Relaxed structures: Fm-3m Au(111) on Im-3m W(111)

7 cells of Au(111) on 3 of W(111), with [12-3] along [1-21]; the film is strained by +0.6% and +0.6% in the plane and −0.9% along its normal. The learned potential PET-MAD placed the film on the substrate, for up to three pairs of terminations. DFT then relaxed up to 6 Å on each side of the interface, with the rest of the substrate held and the rest of the film rigid, and the same atoms of each slab alone.

The interface (Au35W39), relaxed in r2SCAN+rVV10:
74
Lattice="0 7.7376 0 -6.7009 -3.8688 0 0 0 35.84" pbc="T T F"
W -4.463 -0.004 6.807
W -6.696 3.865 6.807
W -2.229 3.865 6.807
W -6.694 1.286 7.537
W -2.227 1.286 7.537
W -4.461 5.154 7.537
W -6.697 -1.295 8.324
W -4.463 2.573 8.324
W -2.229 6.442 8.324
W -4.463 -0.002 9.294
W -6.697 3.867 9.294
W -2.23 3.867 9.294
W -6.698 1.288 10.21
W -2.231 1.288 10.21
W -4.464 5.157 10.21
W -6.699 -1.29 11.12
W -4.465 2.579 11.12
W -2.232 6.447 11.12
W -4.467 0 12.043
W 0 0 12.043
W -2.234 3.869 12.043
W -4.466 -2.574 12.968
W -6.699 1.291 12.963
W -2.234 1.292 12.974
W -6.69 -1.282 13.864
W -4.472 2.586 13.861
W -2.235 6.446 13.865
W -4.454 0.009 14.816
W -0.008 0.013 14.789
W -2.232 3.861 14.79
W -2.222 1.3 15.692
W -4.461 5.155 15.693
W -0.009 5.175 15.667
W -6.665 -1.261 16.622
W -4.498 2.608 16.609
W -2.227 6.411 16.622
W -4.304 0.098 17.403
W -0.093 0.077 17.374
W -2.24 3.769 17.376
Au -6.587 1.174 18.423
Au -4.551 -2.426 18.515
Au -2.246 -0.231 19.247
Au -3.68 2.192 19.263
Au -0.581 2.284 19.318
Au -6.091 3.396 19.929
Au -2.2 4.811 19.879
Au -4.091 -1.038 21.389
Au -2.459 1.378 21.731
Au -5.264 1.475 21.744
Au -6.295 -2.626 21.935
Au -0.74 3.726 21.89
Au -3.754 3.907 21.87
Au -1.286 6.551 21.909
Au -3.166 -1.77 24.216
Au -6.038 -1.218 24.216
Au -1.251 0.44 24.216
Au -4.123 0.993 24.216
Au -2.209 3.204 24.216
Au -5.08 3.756 24.216
Au -0.294 5.414 24.216
Au -4.761 -2.326 26.566
Au -2.847 -0.115 26.566
Au -5.719 0.438 26.566
Au -0.932 2.095 26.566
Au -3.804 2.648 26.566
Au -6.676 3.201 26.566
Au -1.89 4.859 26.566
Au -6.356 -2.876 28.969
Au -4.441 -0.665 28.969
Au -2.527 1.545 28.969
Au -5.398 2.098 28.969
Au -0.612 3.756 28.969
Au -3.484 4.309 28.969
Au -1.569 6.52 28.969

The strained slab of Fm-3m Au(111) alone (Au35), relaxed in r2SCAN+rVV10:
35
Lattice="0 7.7376 0 -6.7009 -3.8688 0 0 0 23.04" pbc="T T F"
Au -4.622 -2.324 6.831
Au -2.708 -0.113 6.832
Au -5.58 0.44 6.831
Au -0.793 2.097 6.831
Au -3.665 2.65 6.831
Au -6.537 3.203 6.831
Au -1.75 4.861 6.832
Au -6.228 -2.871 9.195
Au -4.314 -0.66 9.195
Au -2.399 1.551 9.195
Au -5.271 2.103 9.195
Au -0.484 3.762 9.195
Au -3.356 4.314 9.195
Au -1.442 6.525 9.195
Au -3.059 -1.76 11.526
Au -5.93 -1.208 11.526
Au -1.144 0.45 11.526
Au -4.016 1.003 11.526
Au -2.101 3.214 11.526
Au -4.973 3.767 11.526
Au -0.187 5.425 11.526
Au -4.654 -2.316 13.875
Au -2.739 -0.105 13.875
Au -5.611 0.448 13.875
Au -0.825 2.106 13.875
Au -3.697 2.658 13.875
Au -6.569 3.211 13.875
Au -1.782 4.869 13.875
Au -6.248 -2.866 16.278
Au -4.334 -0.655 16.278
Au -2.419 1.555 16.278
Au -5.291 2.108 16.278
Au -0.505 3.766 16.278
Au -3.377 4.319 16.278
Au -1.462 6.53 16.278
